Relaxed structures: P63/mmc Ti2GaN(0001) on Fm-3m Ag(111)

1 cell of Ti2GaN(0001) on 1 of Ag(111), with [1-210] along [10-1]; the film is strained by −3.5% and −3.5% in the plane and +2.0% along its normal. The learned potential PET-MAD placed the film on the substrate, for up to three pairs of terminations. DFT then relaxed up to 6 Å on each side of the interface, with the rest of the substrate held and the rest of the film rigid, and the same atoms of each slab alone.

The interface (5 Ag, 2 Ga, 2 N and 4 Ti atoms), relaxed in r2SCAN+rVV10:
13
Lattice="2.8869 0 0 -1.4434 2.5001 0 0 0 36" pbc="T T F"
Ag 0.001 1.666 6.502
Ag 1.445 2.496 8.861
Ag 1.443 0.833 11.211
Ag 0.001 1.667 13.543
Ag -1.442 2.498 15.908
Ti 1.449 0.83 18.249
N 0.008 1.662 19.421
Ti -1.434 2.495 20.609
Ga 1.45 0.831 22.807
Ti -1.44 2.495 24.973
N 0.004 1.663 26.166
Ti 1.449 0.83 27.351
Ga -1.437 2.496 29.541

The strained slab of P63/mmc Ti2GaN(0001) alone (2 Ga, 2 N and 4 Ti atoms), relaxed in r2SCAN+rVV10:
8
Lattice="2.8869 0 0 -1.4434 2.5001 0 0 0 25.6" pbc="T T F"
Ti 1.446 0.832 7.16
N -0.006 1.671 8.331
Ti 2.877 0.006 9.514
Ga 1.44 0.836 11.712
Ti 2.881 0.001 13.877
N -0.005 1.668 15.07
Ti 1.44 0.836 16.255
Ga 2.883 0.001 18.446
